Relaxed point defects in SiAl6Zn3P4Se8 (I-4)

Each is one defect in a periodic cell, named by the atoms that it adds and removes. Nearby atoms may have rearranged, and its site needn't be the most stable one. Unless it was free, the lattice is the bulk crystal's, which may come from another functional.

Al in place of one Si atom (Al55P36Se72Si8Zn27, charge -1), relaxed in r2SCAN:
198
Lattice="16.4408 0 0 0 16.4408 0 8.2204 8.2204 16.3682" pbc="T T T"
Al 0.001 0.001 -0.001
Al 8.221 2.741 -0.002
Al 2.748 2.751 0.02
Si 0.002 5.472 -0.001
Si 5.488 5.488 0.001
Al 2.739 8.221 -0.001
Al 8.221 8.222 0
Al 13.702 8.222 0
Si -0.001 10.969 0.001
Si 10.954 10.953 0.003
Al 8.22 13.703 0
Al 13.692 13.692 0.023
P 6.819 1.317 1.301
P 12.305 1.313 1.307
P 1.402 1.375 1.344
P 4.157 4.18 1.307
P 9.621 4.166 1.305
P 15.101 4.16 1.307
P 1.34 6.796 1.304
P 6.826 6.802 1.309
P 12.3 6.797 1.304
P 4.141 9.644 1.305
P 9.615 9.639 1.311
P 15.101 9.645 1.306
P 1.342 12.281 1.307
P 6.82 12.275 1.304
P 12.284 12.261 1.309
P 4.136 15.128 1.307
P 9.622 15.126 1.304
P 15.042 15.067 1.346
Zn 5.481 2.74 2.622
Zn 10.961 2.73 2.614
Zn 16.462 2.74 2.621
Zn 5.476 8.219 2.622
Zn 10.958 8.215 2.622
Zn 16.438 8.217 2.619
Zn 5.473 13.704 2.613
Zn 10.953 13.695 2.625
Zn 16.418 13.694 2.622
Al 2.742 5.484 2.681
Al 8.224 5.482 2.681
Al 13.705 5.477 2.674
Al 2.735 10.962 2.676
Al 8.214 10.958 2.681
Al 13.697 10.956 2.684
Al 8.219 16.441 2.675
Al 13.689 16.402 2.682
Al 2.751 16.479 2.681
Se 6.948 4.062 4.128
Se 12.422 4.055 4.122
Se 17.909 4.076 4.141
Se 4.018 6.91 4.131
Se 9.492 6.909 4.133
Se 14.97 6.91 4.128
Se 6.943 9.531 4.13
Se 12.417 9.53 4.129
Se 17.906 9.529 4.125
Se 4.014 12.385 4.125
Se 9.487 12.377 4.132
Se 14.969 12.365 4.145
Se 6.95 15.011 4.122
Se 12.394 15.009 4.147
Se 17.911 15.023 4.109
Se 4.042 17.873 4.149
Se 9.485 17.87 4.126
Se 14.968 17.858 4.111
Al 5.481 5.483 5.4
Al 10.961 5.479 5.397
Al 16.442 5.491 5.4
Al 16.437 10.948 5.402
Al 5.477 10.96 5.397
Al 10.956 10.957 5.402
Al 5.495 16.44 5.402
Al 10.943 16.442 5.403
Al 16.44 16.441 5.37
Se 4.098 4.043 6.728
Se 9.576 4.046 6.732
Se 15.054 4.049 6.726
Se 6.863 6.915 6.739
Se 12.342 6.916 6.731
Se 17.828 6.926 6.728
Se 4.096 9.524 6.732
Se 9.575 9.523 6.741
Se 15.05 9.514 6.731
Se 6.863 12.392 6.732
Se 12.342 12.394 6.73
Se 17.826 12.39 6.727
Se 4.102 15.003 6.727
Se 9.564 14.999 6.731
Se 15.061 15.005 6.718
Se 6.876 17.882 6.729
Se 12.339 17.88 6.726
Se 17.82 17.877 6.718
Zn 8.217 5.475 8.196
Zn 13.698 5.477 8.188
Zn 19.178 5.48 8.181
Al 5.477 8.22 8.192
Al 10.96 8.216 8.192
Al 16.439 8.219 8.183
Zn 8.209 10.954 8.2
Zn 13.696 10.956 8.187
Zn 19.175 10.957 8.19
Al 5.481 13.702 8.184
Al 10.958 13.702 8.181
Al 16.439 13.699 8.173
Zn 8.217 16.439 8.185
Zn 13.703 16.439 8.172
Zn 19.181 16.448 8.172
Al 5.481 19.178 8.18
Al 10.958 19.178 8.184
Al 16.442 19.182 8.173
Se 9.653 6.839 9.646
Se 15.147 6.831 9.637
Se 20.612 6.834 9.64
Se 12.263 9.603 9.644
Se 17.73 9.606 9.641
Se 9.658 12.322 9.638
Se 15.138 12.319 9.636
Se 20.617 12.319 9.638
Se 6.775 15.095 9.638
Se 12.266 15.084 9.635
Se 17.744 15.085 9.626
Se 9.662 17.785 9.636
Se 15.139 17.798 9.629
Se 20.616 17.798 9.637
Se 6.776 20.556 9.643
Se 12.261 20.56 9.641
Se 17.742 20.562 9.636
Se 6.779 9.596 9.652
Al 8.22 8.218 10.996
Al 13.712 8.217 10.966
Al 19.17 8.221 10.966
Al 8.222 13.717 10.963
Al 13.699 13.699 10.969
Al 19.178 13.704 10.965
Al 8.219 19.164 10.963
Al 13.705 19.178 10.966
Al 19.182 19.183 10.97
Se 12.297 6.749 12.223
Se 17.751 6.751 12.241
Se 15.131 9.688 12.239
Se 20.586 9.69 12.224
Se 12.276 12.237 12.243
Se 17.751 12.243 12.236
Se 6.79 12.265 12.217
Se 9.65 15.175 12.241
Se 15.128 15.167 12.235
Se 20.599 15.171 12.237
Se 6.791 17.708 12.242
Se 12.284 17.712 12.237
Se 17.754 17.715 12.236
Se 9.651 20.616 12.217
Se 15.132 20.639 12.236
Se 20.606 20.644 12.244
Se 6.802 6.748 12.257
Se 9.639 9.689 12.256
Zn 10.967 8.195 13.745
Zn 16.444 8.223 13.747
Zn 21.92 8.244 13.745
Al 8.184 10.972 13.683
Al 13.699 10.956 13.691
Al 19.178 10.964 13.684
Zn 16.441 13.703 13.743
Zn 21.922 13.706 13.742
Al 8.222 16.442 13.692
Al 13.705 16.438 13.686
Al 19.18 16.445 13.687
Zn 10.966 19.181 13.742
Zn 16.447 19.184 13.744
Al 8.259 21.91 13.685
Al 13.707 21.918 13.684
Al 19.184 21.926 13.693
Zn 10.956 13.702 13.75
Zn 21.931 19.186 13.753
P 23.288 9.623 15.021
P 9.595 23.26 15.02
P 12.38 9.562 15.059
P 17.866 9.562 15.062
P 9.535 12.358 15.056
P 15.019 12.362 15.059
P 20.484 12.377 15.057
P 12.387 15.043 15.061
P 17.859 15.048 15.058
P 23.346 15.041 15.064
P 9.538 17.844 15.062
P 15.026 17.837 15.056
P 20.498 17.841 15.061
P 12.401 20.507 15.06
P 17.865 20.522 15.064
P 23.349 20.527 15.06
P 15.019 23.322 15.06
P 20.504 23.32 15.059
Al 21.913 10.97 16.346
Al 10.969 21.914 16.346
Si 13.693 8.22 16.365
Si 19.19 8.221 16.366
Si 19.175 13.707 16.363
Si 13.709 19.173 16.363
